Relaxed structures from a DFT study of a Si dangling bond (backed by two Si and one O) near the interface of SiO2 on Si(001) (model 3)

They can include metastable forms and reference structures, such as a clean host or a free molecule. Learned potentials proposed many of the starting structures, and made any amorphous part.

A reaction's end (H6O69Si133, charge +1, net moment 1 μB), relaxed in r2SCAN:
208
Lattice="10.8886 0 0 0 10.8886 0 0.5359 0.1607 30.0152" pbc="T T T"
O 2.812 8.124 0.116
O 8.3 2.692 0.235
Si 4.13 9 0.43
Si 4.329 4.095 0.638
Si 1.625 7.05 0.608
Si 1.372 1.382 0.72
Si 7.534 7.365 0.733
Si 9.188 9.138 0.746
Si 7.227 1.553 0.761
Si 9.428 3.761 0.795
H 3.587 10.214 1.336
Si 2.797 5.401 1.879
Si 5.658 2.78 2.036
Si 8.351 5.506 1.953
Si 5.66 8.11 1.964
Si 0.103 8.206 1.976
Si 8.297 10.855 2.093
Si 0.051 2.649 2.158
Si 2.655 0.229 2.259
Si 4.215 6.741 3.28
Si 4.262 1.464 3.428
Si 1.474 4.097 3.356
Si 6.982 4.167 3.383
Si 9.714 6.792 3.384
Si 1.427 9.509 3.43
Si 6.838 9.584 3.405
Si 9.643 1.27 3.504
Si 8.297 2.744 4.749
Si 5.567 5.461 4.735
Si 2.878 8.136 4.68
Si 8.27 8.17 4.694
Si 5.538 0.038 4.799
Si 2.839 2.78 4.758
Si 0.152 5.444 4.764
Si 0.125 10.858 4.846
Si 1.496 1.378 6.122
Si 6.931 1.399 6.124
Si 4.216 4.118 6.12
Si 9.671 4.078 6.114
Si 1.522 6.809 6.097
Si 6.928 6.827 6.095
Si 4.178 9.521 6.098
Si 9.613 9.497 6.132
Si 8.294 5.446 7.445
Si 5.569 2.75 7.474
Si 11.019 2.723 7.487
Si 2.863 5.468 7.49
Si 5.564 8.186 7.461
Si 11.017 8.151 7.453
Si 2.835 10.889 7.467
Si 8.284 10.905 7.478
Si 4.201 1.377 8.803
Si 1.503 4.082 8.831
Si 6.943 4.1 8.833
Si 9.666 6.786 8.81
Si 1.467 9.529 8.822
Si 6.909 9.554 8.831
Si 9.65 1.365 8.855
Si 4.221 6.831 8.854
Si 8.287 8.155 10.137
Si 2.871 2.729 10.19
Si 8.287 2.738 10.213
Si 11.022 5.427 10.176
Si 5.594 5.459 10.197
Si 2.837 8.193 10.198
Si 5.542 10.934 10.175
Si 11.014 10.881 10.201
Si 1.516 1.357 11.54
Si 1.498 6.775 11.534
Si 9.62 9.497 11.512
Si 4.187 9.594 11.546
Si 6.873 1.403 11.563
Si 4.243 4.092 11.558
Si 9.675 4.092 11.568
Si 6.963 6.818 11.553
Si 10.956 8.088 12.846
Si 5.578 8.225 12.833
Si 8.209 10.846 12.823
Si 11.057 2.712 12.883
Si 2.904 5.455 12.909
Si 8.321 5.457 12.941
Si 5.563 2.778 13.005
Si 2.848 10.929 12.971
Si 9.592 1.314 14.083
Si 1.428 9.433 14.142
Si 1.562 4.059 14.249
Si 4.279 6.893 14.221
Si 6.886 9.529 14.272
Si 4.203 1.415 14.399
Si 6.969 4.162 14.364
Si 9.664 6.794 14.352
Si 10.884 10.754 15.397
Si 2.813 8.177 15.535
Si 8.379 2.678 15.552
Si 11.101 5.392 15.614
Si 5.764 5.764 15.667
Si 8.268 8.204 15.657
Si 5.581 10.907 15.692
Si 3.051 2.979 15.776
O 1.074 0.902 16.074
Si 10.114 3.643 16.806
Si 7.265 1.153 16.944
Si 4.219 4.635 16.888
Si 1.791 6.567 16.91
Si 3.996 9.639 16.9
Si 9.41 9.766 16.928
Si 0.829 2.001 17.241
O 2.343 2.603 17.265
Si 6.913 7.14 17.261
O 3.014 5.614 17.444
O 8.348 10.912 17.453
H 3.085 10.571 17.621
O 6.746 1.997 18.24
O 5.011 4.012 18.165
H 9.714 4.014 18.176
O 1.077 7.22 18.218
O 9.991 9.001 18.257
Si 5.375 8.543 18.388
O 11.203 1.172 18.533
Si 6.31 3.408 18.901
O 7.555 4.457 18.911
O 9.559 6.434 18.945
Si 10.615 7.675 18.967
Si 7.982 6.024 19.127
O 5.986 9.822 19.245
O 4.766 7.514 19.525
Si 10.917 1.206 20.12
O 5.851 3.123 20.407
O 9.325 1.144 20.47
O 11.031 8.103 20.47
O 0.66 2.582 20.651
O 7.711 6.333 20.714
Si 5.65 10.395 20.73
O 4.668 0.785 20.773
O 0.7 10.753 20.751
O 3.253 2.948 21
Si 4.554 7.66 21.131
Si 4.715 2.337 21.238
O 1.587 4.945 21.38
Si 10.933 9.42 21.404
O 7.037 10.875 21.381
Si 1.775 3.325 21.544
O 3.029 7.251 21.475
O 4.913 9.192 21.541
Si 8.597 0.241 21.613
O 9.355 9.701 21.669
O 5.504 6.669 21.976
Si 7.004 6.109 22.159
Si 2.328 6.049 22.298
O 6.99 4.551 22.626
O 5.194 2.529 22.78
O 0.791 9.146 22.803
O 8.759 0.992 23.031
O 1.511 2.806 23.05
O 3.473 5.224 23.099
O 7.701 6.966 23.349
O 1.345 6.658 23.421
Si 6.204 3.505 23.592
H 1.998 3.196 23.781
Si 0.668 8.021 23.949
O 10.026 7.692 24.259
O 7.205 2.567 24.445
Si 8.079 1.207 24.468
Si 3.925 5.112 24.633
O 5.357 4.38 24.667
Si 8.572 7.208 24.686
O 7.161 10.793 24.843
O 2.776 4.178 25.309
O 4.028 6.57 25.316
O 1.358 8.555 25.294
O 9.282 1.403 25.534
O 8.666 5.812 25.524
O 7.967 8.377 25.646
O 5.447 8.812 25.727
H 2.845 10.562 25.76
Si 6.887 9.561 25.864
O 0.709 2.722 26.089
Si 4.533 7.649 26.409
Si 2.158 9.427 26.386
Si 10.128 2.246 26.609
Si 1.988 3.576 26.575
O 9.316 3.606 26.974
Si 8.91 5.178 26.988
O 3.257 8.412 27.057
O 6.958 10.243 27.349
O 3 2.596 27.376
O 5.206 4.105 27.448
O 1.576 4.819 27.52
O 5.356 6.806 27.542
O 1.122 9.998 27.498
O 10.105 6.026 27.723
O 5.263 1.413 27.806
O 7.538 5.313 27.833
O 10.374 1.235 27.863
Si 4.452 2.793 28.048
Si 5.957 5.403 28.095
Si 6.153 0.217 28.442
Si 0.53 5.513 28.527
Si 11.11 10.842 28.53
O 10.039 9.84 29.229
O 5.152 10.047 29.198
O 1.326 6.693 29.306
H 7.712 7.298 29.329
O 7.168 0.896 29.49
O 4.245 3.11 29.632
O 10.906 4.391 29.569
O 1.171 0.483 29.739
O 5.695 5.325 29.706

A reaction's end (H6O69Si133, charge +1, net moment 1 μB), relaxed in r2SCAN:
208
Lattice="10.8886 0 0 0 10.8886 0 0.5359 0.1607 30.0152" pbc="T T T"
O 8.322 2.676 0.237
O 2.808 8.179 0.158
Si 9.192 3.969 0.649
Si 4.339 4.102 0.634
Si 1.649 7.094 0.605
Si 3.924 9.304 0.632
Si 1.446 1.309 0.675
Si 7.425 7.467 0.721
Si 9.172 9.139 0.735
Si 7.217 1.539 0.77
H 10.082 3.482 1.854
Si 2.828 5.43 1.871
Si 5.646 2.76 2.032
Si 8.217 5.617 1.96
Si 0.095 8.207 1.967
Si 5.572 8.234 1.951
Si 2.851 10.897 2.014
Si 8.306 10.851 2.095
Si 0.307 2.455 2.338
Si 4.244 6.766 3.278
Si 4.255 1.366 3.353
Si 1.584 4.104 3.401
Si 6.966 4.149 3.377
Si 9.732 6.774 3.362
Si 1.463 9.54 3.368
Si 6.864 9.56 3.422
Si 9.642 1.23 3.541
Si 2.916 2.715 4.75
Si 8.315 2.75 4.745
Si 5.573 5.461 4.734
Si 2.873 8.141 4.656
Si 8.298 8.148 4.695
Si 5.561 0.028 4.787
Si 0.168 5.42 4.752
Si 0.169 10.819 4.844
Si 1.52 1.364 6.115
Si 6.944 1.393 6.113
Si 4.248 4.092 6.116
Si 9.69 4.069 6.115
Si 1.534 6.805 6.08
Si 6.946 6.813 6.093
Si 4.19 9.511 6.081
Si 9.642 9.474 6.13
Si 8.311 5.437 7.446
Si 5.573 8.176 7.449
Si 0.151 2.707 7.479
Si 5.599 2.74 7.48
Si 2.876 5.449 7.466
Si 0.149 8.133 7.457
Si 2.857 10.875 7.463
Si 8.303 10.892 7.462
Si 9.668 1.35 8.845
Si 4.22 1.366 8.799
Si 1.519 4.072 8.822
Si 6.968 4.089 8.837
Si 4.234 6.813 8.838
Si 9.683 6.775 8.812
Si 1.489 9.515 8.82
Si 6.923 9.543 8.819
Si 8.3 8.146 10.13
Si 2.887 2.719 10.182
Si 8.309 2.722 10.211
Si 5.608 5.448 10.191
Si 11.039 5.414 10.173
Si 2.855 8.176 10.193
Si 5.56 10.922 10.17
Si 11.031 10.867 10.194
Si 1.53 1.347 11.533
Si 1.513 6.763 11.532
Si 6.975 6.809 11.547
Si 9.634 9.487 11.506
Si 4.203 9.58 11.54
Si 6.888 1.391 11.559
Si 4.257 4.081 11.552
Si 9.692 4.079 11.566
Si 10.968 8.078 12.841
Si 5.592 8.215 12.831
Si 8.223 10.834 12.82
Si 11.073 2.7 12.881
Si 2.918 5.442 12.907
Si 8.333 5.447 12.935
Si 5.575 2.767 13
Si 2.862 10.917 12.964
Si 9.605 1.304 14.08
Si 1.439 9.425 14.137
Si 1.576 4.048 14.247
Si 4.291 6.883 14.218
Si 9.674 6.785 14.347
Si 6.898 9.519 14.27
Si 4.214 1.405 14.396
Si 6.98 4.153 14.359
Si 10.894 10.743 15.395
Si 8.39 2.669 15.546
Si 2.822 8.167 15.53
Si 11.112 5.383 15.608
Si 5.774 5.753 15.666
Si 8.276 8.192 15.656
Si 5.592 10.897 15.69
Si 3.06 2.967 15.777
O 1.08 0.89 16.08
Si 10.122 3.638 16.8
Si 7.276 1.145 16.941
Si 4.228 4.625 16.886
Si 1.8 6.558 16.908
Si 4.004 9.629 16.895
Si 9.418 9.756 16.924
Si 0.833 1.994 17.242
O 2.349 2.593 17.265
Si 6.92 7.131 17.264
O 3.023 5.605 17.441
O 8.357 10.903 17.451
H 3.092 10.562 17.614
O 6.759 1.992 18.238
O 5.022 4.005 18.164
H 9.718 4.013 18.167
O 1.083 7.207 18.216
O 10 8.992 18.254
Si 5.378 8.534 18.388
O 11.195 1.173 18.534
Si 6.321 3.402 18.901
O 7.565 4.452 18.917
O 9.565 6.429 18.954
Si 10.623 7.668 18.967
Si 7.988 6.02 19.134
O 5.984 9.817 19.241
O 4.768 7.509 19.528
Si 10.915 1.208 20.123
O 5.86 3.116 20.406
O 9.325 1.15 20.487
O 11.041 8.102 20.468
O 0.663 2.583 20.649
O 7.71 6.332 20.72
Si 5.646 10.393 20.725
O 0.699 10.754 20.748
O 4.666 0.786 20.767
O 3.257 2.954 20.992
Si 4.552 7.661 21.133
Si 4.716 2.337 21.234
O 1.586 4.947 21.376
Si 10.934 9.42 21.401
O 7.034 10.87 21.376
Si 1.779 3.327 21.539
O 3.026 7.253 21.478
O 4.907 9.194 21.538
Si 8.592 0.234 21.618
O 9.354 9.695 21.658
O 5.504 6.676 21.984
Si 7.004 6.114 22.166
Si 2.318 6.054 22.298
O 6.985 4.557 22.634
O 5.19 2.53 22.776
O 0.786 9.153 22.804
O 8.739 0.964 23.047
O 1.518 2.806 23.045
O 3.461 5.233 23.105
O 1.321 6.66 23.411
O 7.706 6.971 23.355
Si 6.196 3.507 23.592
H 2 3.201 23.778
Si 0.664 8.03 23.95
O 10.021 7.722 24.282
O 7.197 2.568 24.445
Si 8.063 1.204 24.482
Si 3.914 5.114 24.638
O 5.344 4.377 24.667
Si 8.566 7.226 24.697
O 7.146 10.804 24.896
O 2.761 4.181 25.311
O 4.012 6.564 25.333
O 1.378 8.553 25.287
O 9.276 1.417 25.532
O 8.676 5.825 25.531
O 7.948 8.381 25.664
O 5.426 8.806 25.712
H 2.853 10.561 25.779
Si 6.859 9.558 25.898
O 0.718 2.701 26.091
Si 4.528 7.646 26.419
Si 2.162 9.423 26.392
Si 10.13 2.243 26.608
Si 1.995 3.556 26.577
O 9.342 3.616 26.985
Si 8.926 5.186 26.988
O 3.252 8.405 27.072
O 3.023 2.584 27.362
O 5.215 4.123 27.445
O 6.889 10.196 27.401
O 1.577 4.778 27.549
O 5.381 6.809 27.532
O 1.106 9.992 27.488
O 10.124 6.029 27.733
O 5.305 1.446 27.805
O 10.357 1.229 27.861
O 7.564 5.309 27.851
Si 4.47 2.805 28.042
Si 5.974 5.412 28.098
Si 6.121 0.219 28.489
Si 0.558 5.532 28.53
Si 11.085 10.826 28.519
O 10.014 9.82 29.209
O 1.367 6.701 29.295
H 7.677 7.328 29.314
O 5.089 10.166 29.311
O 7.205 0.898 29.48
O 4.237 3.132 29.623
O 10.903 4.432 29.613
O 1.121 0.466 29.744
O 5.727 5.319 29.709

A reaction's end (H6O69Si133, charge +1, net moment 1 μB), relaxed in r2SCAN:
208
Lattice="10.8886 0 0 0 10.8886 0 0.5359 0.1607 30.0152" pbc="T T T"
O 8.159 2.759 0.121
O 2.798 8.172 0.149
Si 4.348 4.095 0.626
Si 1.634 7.102 0.61
Si 3.937 9.274 0.613
Si 1.456 1.23 0.706
Si 7.184 1.566 0.729
Si 9.335 3.746 0.715
Si 7.528 7.405 0.738
Si 9.221 9.167 0.774
Si 10.69 2.3 1.931
Si 2.874 5.48 1.857
Si 5.628 8.212 1.908
Si 5.638 2.761 2.04
Si 8.348 5.51 1.951
Si 0.114 8.21 2.009
Si 2.87 10.843 2.033
Si 8.29 10.887 2.088
H 0.758 3.477 2.474
Si 4.24 1.369 3.345
Si 4.277 6.804 3.286
Si 6.976 4.161 3.37
Si 9.722 6.782 3.381
Si 1.476 9.535 3.402
Si 6.85 9.574 3.408
Si 1.695 4.293 3.505
Si 9.591 1.231 3.609
Si 2.89 2.702 4.744
Si 5.581 5.467 4.729
Si 2.885 8.148 4.683
Si 8.287 8.167 4.694
Si 5.548 0.039 4.787
Si 8.277 2.768 4.779
Si 0.147 5.474 4.806
Si 0.164 10.827 4.853
Si 1.498 1.372 6.131
Si 6.926 1.394 6.134
Si 4.236 4.102 6.105
Si 9.682 4.071 6.135
Si 1.551 6.827 6.122
Si 6.942 6.825 6.096
Si 4.194 9.523 6.098
Si 9.636 9.482 6.136
Si 0.142 2.716 7.501
Si 5.577 2.747 7.486
Si 2.878 5.447 7.485
Si 8.306 5.452 7.454
Si 0.141 8.15 7.475
Si 5.573 8.182 7.461
Si 2.851 10.886 7.471
Si 8.296 10.896 7.473
Si 4.207 1.376 8.812
Si 1.515 4.076 8.838
Si 6.955 4.099 8.838
Si 4.234 6.819 8.85
Si 9.678 6.784 8.824
Si 1.483 9.53 8.832
Si 6.92 9.548 8.831
Si 9.656 1.355 8.858
Si 8.296 8.153 10.143
Si 2.878 2.724 10.2
Si 8.296 2.732 10.216
Si 11.033 5.421 10.183
Si 5.605 5.454 10.202
Si 2.849 8.183 10.198
Si 5.553 10.928 10.176
Si 11.024 10.877 10.208
Si 1.522 1.353 11.547
Si 1.508 6.77 11.539
Si 9.629 9.494 11.517
Si 4.197 9.586 11.546
Si 6.879 1.398 11.565
Si 4.252 4.088 11.562
Si 9.684 4.085 11.572
Si 6.971 6.814 11.557
Si 10.964 8.083 12.849
Si 5.585 8.22 12.837
Si 8.214 10.841 12.826
Si 11.063 2.707 12.889
Si 2.912 5.45 12.914
Si 8.328 5.451 12.943
Si 5.569 2.772 13.009
Si 2.857 10.921 12.972
Si 9.595 1.31 14.086
Si 1.436 9.428 14.145
Si 4.285 6.889 14.225
Si 1.569 4.054 14.253
Si 6.891 9.524 14.275
Si 4.208 1.409 14.403
Si 6.974 4.157 14.366
Si 9.67 6.79 14.352
Si 10.889 10.749 15.396
Si 2.819 8.173 15.539
Si 8.383 2.674 15.553
Si 11.106 5.39 15.613
Si 5.768 5.757 15.67
Si 8.271 8.197 15.657
Si 5.585 10.901 15.695
Si 3.054 2.971 15.784
O 1.077 0.901 16.069
Si 10.116 3.645 16.803
Si 7.27 1.148 16.944
Si 4.223 4.628 16.891
Si 1.796 6.561 16.911
Si 4.002 9.634 16.906
Si 9.413 9.761 16.925
Si 0.823 1.998 17.238
O 2.34 2.595 17.27
Si 6.917 7.133 17.263
O 3.018 5.608 17.445
O 8.351 10.906 17.451
H 3.089 10.568 17.622
O 6.751 1.992 18.24
O 5.017 4.007 18.167
H 9.717 4.014 18.174
O 1.078 7.211 18.217
O 9.993 8.992 18.251
Si 5.381 8.536 18.392
O 11.17 1.165 18.516
Si 6.317 3.402 18.903
O 7.561 4.452 18.912
O 9.559 6.427 18.946
Si 10.615 7.667 18.963
Si 7.983 6.019 19.133
O 5.997 9.814 19.245
O 4.774 7.508 19.529
Si 10.906 1.208 20.108
O 5.859 3.116 20.409
O 9.321 1.159 20.491
O 11.028 8.1 20.464
O 0.669 2.582 20.616
O 7.707 6.329 20.718
Si 5.653 10.391 20.728
O 0.694 10.753 20.727
O 4.669 0.779 20.762
O 3.259 2.937 20.988
Si 4.555 7.659 21.135
Si 4.719 2.328 21.234
O 1.605 4.944 21.316
Si 10.929 9.424 21.388
O 7.035 10.879 21.383
Si 1.778 3.328 21.512
O 3.025 7.262 21.469
O 4.918 9.19 21.541
Si 8.593 0.244 21.626
O 9.352 9.704 21.657
O 5.502 6.668 21.984
Si 7.003 6.11 22.167
Si 2.306 6.05 22.262
O 6.986 4.552 22.633
O 5.192 2.521 22.775
O 0.792 9.157 22.783
O 1.49 2.831 23.021
O 8.743 0.972 23.055
O 3.442 5.24 23.091
O 1.259 6.633 23.337
O 7.709 6.969 23.35
Si 6.193 3.504 23.592
H 1.966 3.224 23.759
Si 0.657 8.014 23.91
O 10.014 7.757 24.277
Si 8.062 1.207 24.49
O 7.191 2.569 24.451
Si 3.901 5.119 24.622
O 5.33 4.381 24.652
Si 8.569 7.23 24.693
O 7.145 10.802 24.892
O 1.438 8.489 25.221
O 2.748 4.188 25.293
O 4.005 6.566 25.321
O 9.27 1.418 25.547
O 8.698 5.829 25.519
O 7.936 8.375 25.662
O 5.415 8.804 25.697
H 2.839 10.551 25.734
Si 6.848 9.553 25.888
O 0.706 2.724 26.087
Si 2.152 9.403 26.334
Si 4.514 7.649 26.41
Si 10.124 2.258 26.614
Si 1.984 3.581 26.57
O 9.326 3.625 26.982
Si 8.922 5.198 26.987
O 3.241 8.416 27.061
O 3.011 2.608 27.355
O 5.21 4.128 27.435
O 1.018 9.95 27.358
O 6.868 10.19 27.392
O 1.576 4.816 27.53
O 5.353 6.816 27.535
O 10.115 6.04 27.736
O 5.288 1.449 27.794
O 7.546 5.342 27.819
O 10.375 1.249 27.871
Si 4.459 2.814 28.031
Si 5.964 5.421 28.087
Si 6.087 0.209 28.473
Si 0.54 5.525 28.536
Si 11.165 10.848 28.464
O 1.342 6.694 29.322
H 7.767 7.313 29.324
O 10.14 9.9 29.291
O 5.042 10.157 29.281
O 1.42 0.495 29.488
O 7.159 0.851 29.495
O 4.236 3.133 29.616
O 10.905 4.402 29.581
O 5.724 5.321 29.701

A reaction's end (H6O69Si133, charge +1, net moment 1 μB), relaxed in r2SCAN:
208
Lattice="10.8886 0 0 0 10.8886 0 0.5359 0.1607 30.0152" pbc="T T T"
O 8.326 2.701 0.245
O 2.813 8.193 0.15
Si 4.401 4.106 0.611
Si 1.657 7.1 0.585
Si 3.936 9.315 0.608
Si 1.286 1.279 0.693
Si 7.451 7.371 0.75
Si 9.138 9.096 0.723
Si 7.251 1.559 0.753
Si 9.442 3.774 0.816
Si 2.823 5.41 1.843
Si 5.581 8.206 1.935
Si 2.833 0.035 1.96
Si 5.675 2.769 2.047
Si 8.324 5.518 1.963
Si 0.089 8.208 1.962
Si 8.304 10.84 2.091
Si 0.057 2.618 2.165
Si 4.222 6.763 3.249
Si 4.231 1.383 3.317
Si 1.493 4.088 3.312
Si 1.459 9.568 3.33
Si 6.983 4.162 3.385
Si 9.717 6.79 3.367
Si 6.844 9.563 3.399
Si 9.635 1.27 3.5
Si 2.855 8.154 4.637
Si 2.86 2.738 4.692
Si 0.167 5.433 4.735
Si 5.561 5.472 4.721
Si 8.283 8.166 4.693
Si 5.535 0.041 4.763
Si 8.295 2.738 4.759
Si 0.147 10.846 4.813
Si 1.505 1.374 6.084
Si 6.919 1.391 6.105
Si 4.214 4.095 6.069
Si 9.685 4.076 6.093
Si 1.523 6.814 6.061
Si 6.932 6.822 6.079
Si 4.179 9.518 6.057
Si 9.634 9.496 6.106
Si 8.302 5.441 7.434
Si 0.136 8.145 7.443
Si 5.561 8.185 7.442
Si 2.842 10.884 7.446
Si 0.142 2.715 7.47
Si 5.567 2.749 7.46
Si 2.866 5.457 7.453
Si 8.289 10.899 7.458
Si 4.201 1.375 8.784
Si 9.654 1.361 8.831
Si 1.509 4.081 8.807
Si 6.947 4.095 8.813
Si 4.222 6.819 8.824
Si 9.669 6.785 8.795
Si 1.476 9.525 8.802
Si 6.912 9.549 8.809
Si 8.288 8.152 10.129
Si 2.874 2.727 10.18
Si 8.291 2.732 10.203
Si 11.028 5.424 10.166
Si 5.598 5.456 10.186
Si 2.842 8.184 10.186
Si 5.547 10.931 10.165
Si 11.018 10.876 10.188
Si 1.517 1.355 11.524
Si 4.247 4.089 11.544
Si 1.501 6.772 11.524
Si 6.963 6.815 11.541
Si 9.623 9.495 11.499
Si 4.191 9.588 11.53
Si 6.876 1.4 11.551
Si 9.677 4.089 11.553
Si 10.959 8.087 12.842
Si 5.58 8.223 12.831
Si 8.212 10.843 12.819
Si 11.059 2.708 12.878
Si 2.908 5.451 12.906
Si 8.324 5.454 12.936
Si 5.565 2.776 13.001
Si 2.851 10.926 12.962
Si 9.593 1.313 14.078
Si 1.431 9.434 14.136
Si 1.563 4.056 14.242
Si 4.28 6.891 14.217
Si 9.664 6.793 14.345
Si 6.888 9.527 14.269
Si 4.203 1.412 14.392
Si 6.97 4.161 14.359
Si 10.884 10.752 15.398
Si 2.814 8.177 15.534
Si 8.381 2.676 15.551
Si 11.102 5.391 15.61
Si 5.766 5.764 15.668
Si 8.266 8.199 15.658
Si 5.582 10.905 15.691
Si 3.05 2.976 15.776
O 1.067 0.9 16.082
Si 10.113 3.646 16.805
Si 7.265 1.152 16.945
Si 4.22 4.633 16.887
Si 1.79 6.567 16.91
Si 3.999 9.636 16.9
Si 9.409 9.762 16.929
Si 0.825 2.001 17.25
O 2.34 2.602 17.262
Si 6.915 7.135 17.267
O 3.014 5.612 17.439
O 8.347 10.909 17.449
H 3.085 10.569 17.616
O 6.746 1.996 18.239
O 5.013 4.009 18.16
H 9.712 4.023 18.171
O 1.075 7.217 18.217
O 9.993 8.998 18.255
Si 5.377 8.541 18.395
O 11.193 1.183 18.542
Si 6.31 3.407 18.904
O 7.556 4.455 18.907
O 9.559 6.436 18.951
Si 10.617 7.676 18.974
Si 7.985 6.02 19.139
O 5.988 9.824 19.241
O 4.767 7.514 19.529
Si 10.92 1.215 20.136
O 5.849 3.127 20.408
O 9.331 1.158 20.498
O 11.038 8.11 20.471
O 0.674 2.589 20.656
O 7.714 6.319 20.724
Si 5.654 10.398 20.73
O 4.671 0.788 20.764
O 0.705 10.757 20.752
O 3.259 2.954 21.022
Si 4.557 7.661 21.138
Si 4.72 2.336 21.247
O 1.587 4.955 21.395
Si 10.94 9.425 21.412
O 7.043 10.877 21.376
O 3.031 7.257 21.479
O 4.918 9.195 21.539
Si 8.6 0.242 21.633
Si 1.779 3.335 21.562
O 9.361 9.702 21.668
O 5.511 6.671 21.978
Si 7.006 6.102 22.174
Si 2.328 6.061 22.313
O 6.985 4.544 22.639
O 5.214 2.507 22.783
O 0.8 9.157 22.809
O 8.75 0.972 23.058
O 1.504 2.815 23.064
O 3.477 5.236 23.104
O 1.349 6.677 23.435
O 7.709 6.957 23.358
Si 6.207 3.492 23.608
H 1.961 3.221 23.807
Si 0.67 8.04 23.966
O 10.022 7.721 24.257
Si 8.091 1.203 24.506
O 7.213 2.562 24.465
Si 3.919 5.113 24.642
O 5.34 4.358 24.668
Si 8.581 7.203 24.696
O 7.185 10.793 24.913
O 2.746 4.199 25.304
O 4.036 6.567 25.327
O 1.351 8.579 25.313
O 9.314 1.415 25.544
O 8.711 5.797 25.512
O 7.957 8.351 25.666
O 5.438 8.82 25.714
H 2.818 10.58 25.836
Si 6.886 9.543 25.907
O 0.756 2.681 26.155
Si 4.543 7.653 26.416
Si 2.147 9.422 26.435
Si 10.157 2.227 26.645
Si 2.035 3.558 26.601
O 9.359 3.601 26.995
Si 8.967 5.179 26.984
O 3.258 8.398 27.068
O 3.118 2.605 27.33
O 5.293 4.143 27.417
O 6.934 10.166 27.415
O 5.403 6.827 27.528
O 1.637 4.772 27.585
O 1.111 9.958 27.566
O 5.38 1.437 27.731
O 10.182 6.025 27.684
O 7.608 5.353 27.838
O 10.363 1.194 27.89
Si 4.57 2.808 28
Si 6.023 5.438 28.088
Si 6.157 0.218 28.472
Si 0.579 5.524 28.537
Si 11.026 10.762 28.569
O 9.91 9.735 29.168
O 1.375 6.725 29.278
H 7.698 7.291 29.334
O 5.101 10.185 29.292
O 7.217 0.912 29.476
O 4.413 3.098 29.594
O 10.915 4.453 29.61
H 2.336 2.368 29.7
O 5.761 5.353 29.7
O 0.939 0.317 29.905
